Relaxed structures from a DFT study of Bi on S's site in free-standing monolayer 2H-WS2

They can include metastable forms and reference structures, such as a clean host or a free molecule. Learned potentials proposed many of the starting structures, and made any amorphous part.

A slab (BiS71W36, charge -1), relaxed in r2SCAN+rVV10:
108
Lattice="19.0199 0 0 -9.5099 16.4717 0 0 0 19" pbc="T T F"
S 6.341 1.826 7.629
S 9.509 1.827 7.624
S 12.679 1.826 7.625
S 4.753 4.573 7.631
S 7.924 4.573 7.624
S 11.095 4.574 7.623
S 14.268 4.574 7.628
S -3.167 7.323 7.626
S 0.001 7.317 7.634
S 3.168 7.323 7.627
S 6.339 7.32 7.624
S 9.51 7.32 7.623
S 12.681 7.321 7.623
S -4.753 10.067 7.624
S -1.584 10.067 7.625
S 1.584 10.066 7.625
S 4.754 10.066 7.623
S 7.925 10.066 7.624
S 11.096 10.067 7.624
S -6.336 12.812 7.629
S -3.169 12.812 7.626
S 0 12.811 7.624
S 3.169 12.811 7.624
S 6.337 12.811 7.626
S 9.511 12.814 7.63
S -4.758 15.558 7.637
S -1.586 15.554 7.626
S 1.585 15.554 7.624
S 4.759 15.558 7.634
S 0.002 1.83 7.74
S 3.168 1.822 7.655
S 15.854 1.822 7.651
S -1.576 4.577 7.652
S 1.578 4.577 7.654
S -7.919 15.562 7.656
S 7.921 15.562 7.653
W 4.766 2.744 9.195
W 7.928 2.743 9.188
W 11.093 2.743 9.186
W 14.255 2.743 9.191
W 1.613 2.762 9.24
W 17.408 2.761 9.238
W -3.174 5.5 9.192
W 0 5.503 9.214
W 3.174 5.5 9.194
W 6.341 5.491 9.187
W 9.51 5.49 9.185
W 12.679 5.491 9.186
W -4.754 8.238 9.186
W -1.584 8.242 9.191
W 1.585 8.242 9.191
W 4.755 8.239 9.187
W 7.925 8.235 9.185
W 11.095 8.235 9.185
W -6.337 10.979 9.188
W -3.168 10.981 9.187
W 0 10.983 9.187
W 3.169 10.982 9.186
W 6.338 10.979 9.186
W 9.51 10.979 9.187
W -7.917 13.718 9.194
W -4.749 13.723 9.194
W -1.583 13.725 9.188
W 1.584 13.724 9.187
W 4.75 13.723 9.19
W 7.919 13.717 9.193
W 9.51 16.44 9.239
W -6.328 16.465 9.217
W -3.164 16.468 9.194
W 0 16.469 9.187
W 3.165 16.467 9.19
W 6.33 16.465 9.213
S 9.511 1.828 10.749
S 7.927 4.575 10.748
S 11.094 4.575 10.747
S 14.259 4.578 10.75
S 6.341 7.322 10.748
S 9.51 7.32 10.747
S 12.679 7.321 10.747
S -4.753 10.065 10.749
S 4.754 10.067 10.749
S 7.925 10.064 10.748
S 11.096 10.063 10.748
S 3.2 1.828 10.78
S 6.35 1.828 10.755
S 12.672 1.827 10.752
S 15.821 1.828 10.776
S -1.597 4.602 10.777
S 1.597 4.603 10.778
S 4.761 4.579 10.753
S -3.172 7.329 10.753
S 0.001 7.339 10.762
S 3.173 7.33 10.754
S -1.584 10.071 10.751
S 1.585 10.071 10.751
S -6.333 12.803 10.755
S -3.165 12.808 10.753
S 0.001 12.811 10.751
S 3.166 12.808 10.751
S 6.334 12.804 10.753
S 9.51 12.803 10.752
S -7.908 15.532 10.778
S -4.739 15.547 10.764
S 4.739 15.547 10.76
S 7.908 15.532 10.777
S -1.579 15.553 10.753
S 1.582 15.553 10.751
Bi 0 1.831 11.377

A slab (BiS71W36, charge -1), relaxed in HSE06:
108
Lattice="18.9535 0 0 -9.4768 16.4142 0 0 0 19" pbc="T T F"
S 6.317 1.82 7.63
S 9.477 1.821 7.624
S 12.637 1.82 7.631
S 4.734 4.558 7.634
S 7.896 4.557 7.623
S 11.058 4.557 7.623
S 14.22 4.557 7.635
S -3.154 7.296 7.631
S 0 7.289 7.643
S 3.155 7.297 7.631
S 6.315 7.295 7.623
S 9.477 7.295 7.619
S 12.639 7.295 7.623
S -4.736 10.032 7.624
S -1.577 10.031 7.628
S 1.578 10.031 7.628
S 4.736 10.033 7.624
S 7.896 10.034 7.623
S 11.058 10.033 7.623
S -6.315 12.77 7.63
S -3.158 12.768 7.627
S 0 12.767 7.626
S 3.159 12.768 7.628
S 6.315 12.77 7.631
S 9.477 12.772 7.634
S -4.745 15.506 7.642
S -1.58 15.501 7.627
S 1.581 15.501 7.628
S 4.745 15.506 7.643
S 3.153 1.817 7.664
S 15.8 1.816 7.666
S -1.57 4.559 7.665
S 1.57 4.56 7.665
S -7.894 15.511 7.665
S 7.893 15.511 7.666
S 0 1.825 7.753
W 4.75 2.735 9.194
W 7.9 2.734 9.182
W 11.054 2.734 9.183
W 14.203 2.735 9.195
W 1.608 2.753 9.248
W 17.346 2.753 9.249
W -3.164 5.483 9.195
W 0 5.485 9.221
W 3.164 5.483 9.195
W 6.32 5.473 9.182
W 9.477 5.471 9.177
W 12.634 5.473 9.182
W -4.738 8.21 9.183
W -1.579 8.214 9.191
W 1.58 8.214 9.191
W 4.739 8.211 9.183
W 7.898 8.207 9.177
W 11.057 8.207 9.177
W -6.315 10.941 9.182
W -3.157 10.944 9.184
W 0 10.945 9.185
W 3.157 10.944 9.184
W 6.315 10.941 9.183
W 9.477 10.941 9.182
W -7.89 13.669 9.194
W -4.733 13.676 9.191
W -1.577 13.678 9.185
W 1.578 13.677 9.185
W 4.733 13.675 9.192
W 7.891 13.669 9.195
W -6.307 16.408 9.22
W -3.153 16.411 9.19
W 0 16.412 9.184
W 3.154 16.411 9.192
W 6.307 16.408 9.221
W 9.477 16.382 9.248
S 6.33 1.822 10.747
S 9.477 1.823 10.74
S 12.623 1.822 10.748
S 4.749 4.565 10.746
S 7.901 4.561 10.737
S 11.053 4.561 10.737
S 14.206 4.565 10.747
S -3.164 7.307 10.748
S 3.164 7.307 10.748
S 6.321 7.298 10.737
S 9.477 7.295 10.734
S 12.633 7.298 10.737
S -4.737 10.032 10.74
S -1.579 10.038 10.745
S 1.58 10.038 10.745
S 4.738 10.032 10.741
S 7.897 10.027 10.737
S 11.057 10.027 10.737
S -6.31 12.757 10.747
S -3.153 12.764 10.744
S 0 12.767 10.743
S 3.153 12.763 10.745
S 6.311 12.757 10.748
S 9.477 12.755 10.746
S -1.574 15.499 10.744
S 1.573 15.499 10.745
S 3.195 1.823 10.778
S 15.759 1.822 10.78
S -1.595 4.592 10.779
S 1.596 4.592 10.779
S 0 7.317 10.759
S -7.877 15.473 10.778
S -4.72 15.492 10.758
S 4.72 15.491 10.759
S 7.878 15.473 10.779
Bi 0 1.825 11.381

A slab (BiS71W36, charge -2, net moment 1 μB), relaxed in r2SCAN+rVV10:
108
Lattice="19.0199 0 0 -9.5099 16.4717 0 0 0 19" pbc="T T F"
S 6.339 1.826 7.628
S 9.512 1.828 7.624
S 12.681 1.827 7.629
S 4.752 4.573 7.629
S 7.924 4.574 7.623
S 11.098 4.573 7.623
S 14.271 4.572 7.633
S -3.165 7.321 7.63
S 0.002 7.314 7.64
S 3.166 7.322 7.629
S 6.338 7.32 7.623
S 9.512 7.321 7.62
S 12.683 7.32 7.623
S -4.752 10.067 7.624
S -1.584 10.066 7.628
S 1.584 10.065 7.628
S 4.755 10.068 7.625
S 7.924 10.069 7.622
S 11.096 10.068 7.622
S -6.337 12.814 7.629
S -3.169 12.811 7.627
S 0.002 12.811 7.627
S 3.17 12.813 7.628
S 6.337 12.814 7.629
S 9.51 12.817 7.631
S -4.759 15.56 7.638
S -1.585 15.556 7.627
S 1.587 15.555 7.628
S 4.761 15.56 7.641
S 0 1.83 7.749
S 3.165 1.823 7.66
S 15.856 1.823 7.66
S -1.576 4.574 7.658
S 1.576 4.574 7.661
S -7.922 15.564 7.657
S 7.921 15.566 7.66
W 9.51 -0.002 9.186
W 12.677 -0.001 9.193
W 4.766 2.746 9.193
W 7.927 2.743 9.184
W 11.095 2.744 9.185
W 14.256 2.742 9.195
W 1.61 2.759 9.245
W 17.409 2.763 9.246
W -3.171 5.499 9.195
W -0.004 5.502 9.219
W 3.177 5.499 9.194
W 6.34 5.49 9.183
W 9.512 5.49 9.18
W 12.679 5.491 9.184
W -4.754 8.238 9.185
W -1.583 8.24 9.193
W 1.587 8.241 9.192
W 4.754 8.238 9.185
W 7.926 8.237 9.18
W 11.096 8.236 9.18
W -6.336 10.98 9.184
W -3.17 10.981 9.186
W 0.001 10.982 9.188
W 3.168 10.982 9.186
W 6.339 10.981 9.185
W 9.51 10.98 9.183
W -7.919 13.72 9.193
W -4.749 13.725 9.191
W -1.583 13.726 9.187
W 1.584 13.726 9.188
W 4.753 13.723 9.193
W 7.919 13.719 9.194
W 9.513 16.441 9.245
W -6.331 16.463 9.217
W -3.165 16.469 9.191
W 6.329 16.466 9.219
S 6.35 1.828 10.75
S 9.511 1.83 10.744
S 4.764 4.58 10.75
S 7.927 4.577 10.74
S 11.093 4.576 10.742
S 14.259 4.58 10.749
S 6.343 7.321 10.741
S 9.511 7.321 10.738
S 12.678 7.323 10.742
S -4.754 10.066 10.745
S -1.586 10.072 10.749
S 1.586 10.07 10.749
S 4.756 10.066 10.744
S 7.925 10.064 10.741
S 11.096 10.063 10.741
S -6.334 12.804 10.749
S -3.166 12.807 10.748
S 0.001 12.811 10.747
S 3.166 12.809 10.749
S 9.511 12.803 10.748
S -1.58 15.555 10.748
S 1.58 15.554 10.749
S 3.203 1.828 10.777
S 12.67 1.83 10.752
S 15.82 1.828 10.781
S -1.599 4.604 10.782
S 1.599 4.603 10.778
S -3.173 7.329 10.751
S 0.002 7.34 10.762
S 3.175 7.33 10.751
S 6.335 12.802 10.752
S -7.907 15.529 10.78
S -4.737 15.548 10.76
S 4.739 15.547 10.762
S 7.908 15.532 10.779
Bi 0.001 1.83 11.38

A slab (BiS71W36, charge -2, net moment 1 μB), relaxed in r2SCAN+rVV10:
108
Lattice="19.0199 0 0 -9.5099 16.4717 0 0 0 19" pbc="T T F"
S 6.338 1.826 7.629
S 9.509 1.827 7.623
S 12.682 1.826 7.629
S 4.749 4.571 7.632
S 7.923 4.573 7.622
S 11.096 4.573 7.622
S 14.27 4.571 7.632
S -3.167 7.321 7.628
S 0 7.313 7.64
S 3.166 7.321 7.628
S 6.336 7.32 7.622
S 9.51 7.319 7.619
S 12.683 7.32 7.622
S -4.753 10.065 7.624
S -1.583 10.065 7.627
S 1.583 10.065 7.627
S 4.753 10.065 7.624
S 7.924 10.068 7.623
S 11.095 10.068 7.623
S -6.338 12.814 7.629
S -3.171 12.813 7.627
S 0 12.81 7.626
S 3.17 12.813 7.627
S 6.337 12.814 7.629
S 9.51 12.815 7.63
S -4.762 15.558 7.639
S -1.586 15.556 7.627
S 1.585 15.556 7.627
S 4.761 15.558 7.639
S 3.164 1.823 7.658
S 15.855 1.823 7.658
S -1.575 4.573 7.66
S 1.575 4.573 7.66
S -7.922 15.565 7.662
S 7.921 15.565 7.662
S 0 1.829 7.75
W 9.51 0 9.185
W 4.763 2.742 9.194
W 7.927 2.743 9.184
W 11.092 2.743 9.184
W 14.256 2.742 9.194
W 1.613 2.758 9.246
W 17.407 2.758 9.246
W -3.173 5.5 9.194
W 0 5.502 9.218
W 3.172 5.5 9.194
W 6.341 5.491 9.183
W 9.51 5.489 9.179
W 12.679 5.491 9.183
W -4.754 8.236 9.184
W -1.587 8.239 9.191
W 1.586 8.239 9.191
W 4.753 8.236 9.184
W 7.924 8.234 9.179
W 11.095 8.234 9.179
W -6.338 10.981 9.184
W -3.169 10.982 9.185
W 0 10.982 9.186
W 3.168 10.982 9.185
W 6.337 10.98 9.184
W 9.51 10.981 9.183
W -4.751 13.723 9.192
W -1.584 13.725 9.186
W 1.584 13.725 9.186
W 4.75 13.723 9.192
W 7.92 13.715 9.194
W 11.099 13.715 9.194
W 9.509 16.443 9.247
W -6.329 16.469 9.219
W -3.167 16.468 9.192
W 3.167 16.468 9.192
W 6.328 16.469 9.219
S 6.349 1.829 10.75
S 9.51 1.829 10.744
S 12.67 1.829 10.75
S 4.762 4.579 10.748
S 7.928 4.576 10.741
S 11.091 4.576 10.741
S 14.257 4.579 10.748
S 6.341 7.322 10.741
S 9.51 7.319 10.738
S 12.678 7.322 10.741
S -4.755 10.064 10.743
S -1.585 10.071 10.747
S 1.584 10.071 10.747
S 4.754 10.064 10.743
S 7.925 10.063 10.74
S 11.094 10.063 10.74
S -3.166 12.808 10.748
S 0 12.81 10.746
S 3.166 12.808 10.748
S -1.579 15.554 10.747
S 1.579 15.554 10.747
S 3.202 1.828 10.782
S 15.817 1.828 10.782
S -1.598 4.603 10.78
S 1.597 4.603 10.78
S -3.175 7.329 10.751
S 0 7.34 10.76
S 3.175 7.329 10.751
S -6.334 12.802 10.751
S 6.333 12.802 10.751
S 9.51 12.8 10.751
S -7.907 15.53 10.779
S -4.739 15.545 10.761
S 4.738 15.545 10.761
S 7.907 15.53 10.779
Bi 0 1.83 11.381

A slab (BiS71W36, charge +2, net moment 1 μB), relaxed in rev-vdW-DF2:
108
Lattice="19.0394 0 0 -9.5197 16.4886 0 0 0 19" pbc="T T F"
S -0.012 1.837 7.527
S 3.178 1.85 7.546
S -7.945 15.558 7.544
S 6.35 1.834 7.561
S 9.518 1.834 7.562
S 12.689 1.833 7.563
S 15.863 1.847 7.557
S -1.602 4.577 7.554
S 1.593 4.561 7.57
S 4.758 4.585 7.578
S 7.929 4.584 7.563
S 11.1 4.582 7.558
S 14.268 4.586 7.562
S -3.177 7.333 7.561
S 0.002 7.322 7.574
S 3.173 7.319 7.581
S 6.342 7.329 7.572
S 9.512 7.332 7.566
S 12.688 7.332 7.557
S -4.762 10.077 7.561
S -1.583 10.074 7.561
S 1.592 10.07 7.571
S 4.763 10.074 7.579
S 7.93 10.079 7.572
S 11.101 10.078 7.562
S -6.345 12.819 7.559
S -3.17 12.822 7.555
S 0.006 12.822 7.566
S 3.182 12.824 7.572
S 6.355 12.829 7.581
S 9.514 12.822 7.576
S -4.757 15.571 7.559
S -1.582 15.572 7.556
S 1.591 15.571 7.562
S 4.768 15.575 7.576
S 7.953 15.576 7.57
W 0.038 0.049 9.109
W 3.157 0.008 9.121
W 6.353 0 9.134
W 9.521 -0.001 9.137
W 12.691 0.005 9.143
W 15.877 0.025 9.139
W -1.57 2.743 9.128
W 1.557 2.691 9.108
W 4.764 2.747 9.144
W 7.932 2.751 9.141
W 11.104 2.752 9.139
W 14.271 2.757 9.141
W -0.017 5.475 9.138
W 6.351 5.498 9.148
W 9.517 5.497 9.14
W 12.68 5.504 9.137
W 15.854 5.501 9.139
W -1.592 8.245 9.141
W 7.929 8.246 9.148
W 11.104 8.246 9.139
W 14.274 8.245 9.137
W -3.171 10.992 9.135
W 0.002 10.988 9.142
W 9.52 10.986 9.147
W 12.691 10.991 9.139
W -7.929 13.736 9.142
W -4.757 13.734 9.133
W -1.587 13.741 9.135
W 1.592 13.742 9.143
W 3.172 5.486 9.162
W 1.588 8.241 9.152
W 4.76 8.241 9.157
W 3.174 10.992 9.151
W 6.35 10.994 9.156
W 4.765 13.741 9.153
W 7.942 13.746 9.162
S 3.17 1.813 10.704
S 6.354 1.825 10.717
S 9.52 1.832 10.715
S 12.686 1.836 10.718
S 15.865 1.842 10.712
S 1.553 4.542 10.704
S -1.597 4.581 10.712
S 4.767 4.575 10.728
S 7.937 4.579 10.722
S 11.102 4.582 10.717
S 14.264 4.59 10.715
S -3.18 7.333 10.716
S -0.007 7.316 10.716
S 3.17 7.326 10.734
S 6.349 7.326 10.73
S 9.52 7.328 10.719
S 12.689 7.332 10.717
S -4.76 10.077 10.713
S -1.588 10.076 10.717
S 1.584 10.076 10.726
S 4.76 10.077 10.731
S 7.936 10.075 10.73
S 11.11 10.074 10.721
S -6.337 12.82 10.715
S -3.171 12.824 10.713
S -0.001 12.825 10.714
S 3.173 12.827 10.726
S 6.348 12.828 10.734
S 9.528 12.819 10.726
S -7.918 15.58 10.704
S -4.766 15.576 10.7
S -1.585 15.57 10.713
S 1.587 15.574 10.719
S 4.768 15.585 10.717
S 7.952 15.619 10.705
Bi -0.011 1.836 11.473

A slab (BiS71W36, charge +1, net moment 2 μB), relaxed in rev-vdW-DF2:
108
Lattice="19.0394 0 0 -9.5197 16.4886 0 0 0 19" pbc="T T F"
S 0.001 1.833 7.561
S 3.171 1.842 7.559
S 6.346 1.834 7.563
S 9.519 1.834 7.56
S 12.692 1.835 7.558
S 15.87 1.843 7.554
S -1.594 4.574 7.556
S 1.594 4.573 7.558
S 4.763 4.582 7.566
S 7.933 4.58 7.561
S 11.105 4.581 7.558
S 14.276 4.583 7.561
S -3.175 7.328 7.559
S 0 7.323 7.564
S 3.176 7.327 7.562
S 6.347 7.328 7.56
S 9.519 7.328 7.56
S 12.691 7.329 7.558
S -4.761 10.076 7.559
S -1.587 10.075 7.557
S 1.588 10.075 7.557
S 4.761 10.075 7.56
S 7.933 10.075 7.558
S 11.106 10.075 7.558
S -6.348 12.823 7.56
S -3.175 12.825 7.557
S 0 12.825 7.558
S 3.175 12.825 7.556
S 6.349 12.823 7.558
S 9.521 12.82 7.562
S -7.942 15.57 7.557
S -4.764 15.575 7.565
S -1.588 15.574 7.558
S 1.587 15.574 7.556
S 4.765 15.575 7.561
S 7.944 15.57 7.554
W 0 0.019 9.125
W 3.161 0.007 9.135
W 6.348 0.002 9.137
W 9.52 0 9.134
W 12.692 0.002 9.133
W 15.879 0.008 9.131
W -1.571 2.74 9.125
W 1.571 2.74 9.127
W 7.933 2.75 9.138
W 11.106 2.75 9.136
W 4.762 2.751 9.141
W 14.278 2.751 9.136
W 0 5.483 9.135
W 3.177 5.497 9.14
W 6.351 5.499 9.139
W 9.52 5.496 9.136
W 12.688 5.499 9.135
W 15.862 5.497 9.137
W -1.589 8.245 9.135
W 1.589 8.245 9.136
W 4.761 8.244 9.138
W 7.933 8.244 9.136
W 11.106 8.244 9.135
W 14.278 8.244 9.135
W -3.173 10.992 9.134
W 0 10.991 9.133
W 3.174 10.993 9.133
W 6.348 10.991 9.135
W 9.52 10.987 9.136
W 12.692 10.991 9.136
W -4.761 13.738 9.136
W -1.588 13.741 9.133
W 1.589 13.742 9.132
W 4.762 13.739 9.133
W 7.935 13.737 9.136
W 11.106 13.737 9.137
S 3.168 1.827 10.711
S 6.35 1.831 10.715
S 9.521 1.831 10.712
S 12.691 1.831 10.711
S 15.871 1.828 10.707
S -1.582 4.579 10.708
S 1.579 4.579 10.711
S 4.766 4.584 10.716
S 7.936 4.581 10.715
S 11.105 4.58 10.713
S 14.274 4.584 10.711
S -3.174 7.331 10.712
S -0.001 7.325 10.707
S 3.174 7.332 10.714
S 6.348 7.33 10.715
S 9.52 7.328 10.712
S 12.691 7.329 10.712
S -4.759 10.076 10.711
S -1.586 10.077 10.71
S 1.586 10.078 10.71
S 4.76 10.078 10.711
S 7.933 10.075 10.713
S 11.107 10.074 10.712
S -6.344 12.822 10.713
S -3.172 12.824 10.71
S 0.001 12.825 10.707
S 3.173 12.826 10.709
S 6.345 12.823 10.711
S 9.52 12.818 10.712
S -7.932 15.578 10.708
S -4.764 15.574 10.708
S -1.586 15.571 10.711
S 1.588 15.572 10.709
S 4.765 15.575 10.704
S 7.932 15.579 10.706
Bi -0.001 1.833 11.446

A slab (BiS71W36, net moment 1 μB), relaxed in rev-vdW-DF2:
108
Lattice="19.0394 0 0 -9.5197 16.4886 0 0 0 19" pbc="T T F"
S 0.012 1.839 7.644
S 3.176 1.834 7.599
S 6.351 1.83 7.58
S 9.521 1.831 7.576
S 12.689 1.831 7.577
S 15.862 1.833 7.583
S -1.578 4.561 7.609
S 1.589 4.582 7.599
S 4.767 4.585 7.578
S 7.939 4.582 7.576
S 11.112 4.582 7.58
S 14.286 4.582 7.592
S -3.17 7.32 7.596
S -0.002 7.318 7.597
S 3.173 7.333 7.58
S 6.351 7.333 7.576
S 9.527 7.332 7.581
S 12.699 7.33 7.589
S -4.761 10.076 7.593
S -1.591 10.071 7.59
S 1.581 10.074 7.581
S 4.759 10.078 7.576
S 7.938 10.08 7.58
S 11.11 10.081 7.589
S -6.352 12.832 7.597
S -3.18 12.824 7.591
S -0.007 12.821 7.581
S 3.168 12.821 7.575
S 6.344 12.822 7.577
S 9.525 12.829 7.592
S -7.945 15.59 7.61
S -4.77 15.576 7.597
S -1.591 15.569 7.581
S 1.581 15.569 7.575
S 4.756 15.57 7.578
S 7.932 15.568 7.583
W 3.179 0.018 9.18
W 6.349 0.001 9.161
W 18.997 0.006 9.175
W 7.938 2.749 9.152
W 11.105 2.747 9.153
W 14.27 2.743 9.159
W 17.437 2.709 9.174
W 1.612 2.764 9.197
W 4.775 2.755 9.156
W -3.171 5.49 9.174
W 0.018 5.492 9.179
W 3.187 5.506 9.156
W 6.355 5.501 9.151
W 9.524 5.498 9.154
W 12.694 5.496 9.162
W -4.758 8.243 9.169
W -1.586 8.242 9.17
W 1.589 8.247 9.16
W 4.764 8.248 9.152
W 7.936 8.247 9.154
W 11.109 8.246 9.162
W -6.347 10.995 9.169
W -3.174 10.992 9.167
W -0.002 10.991 9.16
W 3.171 10.992 9.153
W 6.345 10.992 9.153
W 9.52 10.993 9.162
W -7.937 13.746 9.174
W -4.762 13.743 9.17
W -1.589 13.74 9.16
W 1.583 13.738 9.152
W 4.753 13.735 9.151
W 7.924 13.735 9.159
W -0.002 16.487 9.153
W 3.165 16.486 9.151
W 6.341 16.485 9.161
S 6.358 1.836 10.733
S 9.52 1.831 10.728
S 12.683 1.826 10.73
S 15.839 1.811 10.746
S -1.573 4.561 10.744
S 4.775 4.59 10.73
S 7.938 4.582 10.728
S 11.104 4.578 10.732
S 14.274 4.574 10.739
S -3.171 7.326 10.747
S 0.006 7.334 10.744
S 3.182 7.337 10.732
S 6.351 7.332 10.728
S 9.52 7.329 10.731
S 12.692 7.326 10.739
S -4.76 10.077 10.743
S -1.585 10.078 10.741
S 1.588 10.079 10.734
S 4.759 10.077 10.728
S 7.93 10.076 10.732
S 11.104 10.076 10.739
S -6.348 12.828 10.747
S -3.171 12.825 10.741
S 0 12.825 10.733
S 3.168 12.822 10.728
S 6.336 12.819 10.73
S 9.512 12.823 10.74
S -7.943 15.594 10.744
S -4.752 15.575 10.744
S -1.584 15.573 10.734
S 1.582 15.569 10.728
S 4.748 15.565 10.728
S 7.902 15.559 10.746
S 3.209 1.844 10.756
S 1.614 4.606 10.756
Bi 0.026 1.846 11.425

A slab (BiS71W36, charge -1), relaxed in rev-vdW-DF2:
108
Lattice="19.0394 0 0 -9.5197 16.4886 0 0 0 19" pbc="T T F"
S 3.167 1.825 7.64
S 6.345 1.828 7.606
S 9.519 1.829 7.598
S 12.694 1.828 7.602
S 15.874 1.825 7.636
S -1.576 4.579 7.636
S 1.577 4.579 7.639
S 4.755 4.577 7.608
S 7.931 4.578 7.598
S 11.107 4.578 7.596
S 14.284 4.578 7.606
S -3.169 7.33 7.603
S 0.001 7.323 7.614
S 3.169 7.33 7.604
S 6.344 7.328 7.597
S 9.519 7.329 7.594
S 12.696 7.329 7.596
S -4.757 10.079 7.598
S -1.585 10.077 7.601
S 1.585 10.077 7.6
S 4.758 10.078 7.597
S 7.932 10.079 7.597
S 11.108 10.08 7.597
S -6.343 12.828 7.605
S -3.173 12.827 7.602
S -0.001 12.825 7.599
S 3.172 12.826 7.6
S 6.344 12.828 7.603
S 9.521 12.83 7.607
S -7.93 15.583 7.64
S -4.765 15.576 7.616
S -1.588 15.571 7.602
S 1.587 15.571 7.6
S 4.766 15.575 7.613
S 7.931 15.582 7.638
S 0.001 1.833 7.725
W 4.771 2.747 9.186
W 7.936 2.746 9.175
W 11.104 2.746 9.173
W 14.269 2.747 9.182
W 1.612 2.764 9.24
W 17.429 2.763 9.238
W -3.178 5.507 9.183
W 0 5.511 9.21
W 3.177 5.507 9.185
W 6.347 5.497 9.174
W 9.519 5.496 9.169
W 12.692 5.497 9.172
W -4.759 8.248 9.173
W 4.759 8.248 9.174
W 7.933 8.245 9.169
W 11.107 8.245 9.169
W -1.586 8.252 9.181
W 1.586 8.252 9.181
W -6.343 10.992 9.174
W -3.171 10.994 9.175
W 0 10.995 9.175
W 3.171 10.994 9.174
W 6.343 10.992 9.173
W 9.52 10.991 9.173
W -7.926 13.732 9.186
W -4.754 13.738 9.183
W -1.584 13.739 9.176
W 1.584 13.739 9.175
W 4.754 13.737 9.18
W 7.927 13.732 9.184
W -6.334 16.482 9.213
W -3.168 16.485 9.183
W 0 16.486 9.174
W 3.168 16.485 9.18
W 6.335 16.482 9.209
W 9.519 16.461 9.24
S 9.521 1.831 10.749
S 7.936 4.581 10.746
S 11.104 4.581 10.745
S 6.348 7.331 10.746
S 9.52 7.328 10.743
S 12.691 7.33 10.745
S -4.758 10.077 10.749
S 4.759 10.078 10.749
S 7.932 10.074 10.746
S 11.107 10.074 10.746
S 3.206 1.83 10.788
S 6.358 1.83 10.757
S 12.682 1.83 10.754
S 15.833 1.83 10.784
S -1.6 4.611 10.785
S 1.6 4.612 10.786
S 4.767 4.586 10.755
S 14.272 4.585 10.752
S -3.177 7.34 10.755
S 3.177 7.34 10.756
S 0 7.352 10.766
S -1.586 10.083 10.753
S 1.587 10.084 10.752
S -6.339 12.815 10.757
S -3.167 12.821 10.754
S 0.001 12.825 10.752
S 3.168 12.822 10.752
S 6.339 12.816 10.755
S 9.52 12.815 10.755
S -7.914 15.546 10.786
S 7.913 15.546 10.785
S -4.74 15.562 10.769
S -1.58 15.569 10.754
S 1.581 15.569 10.752
S 4.741 15.562 10.765
Bi 0 1.833 11.406
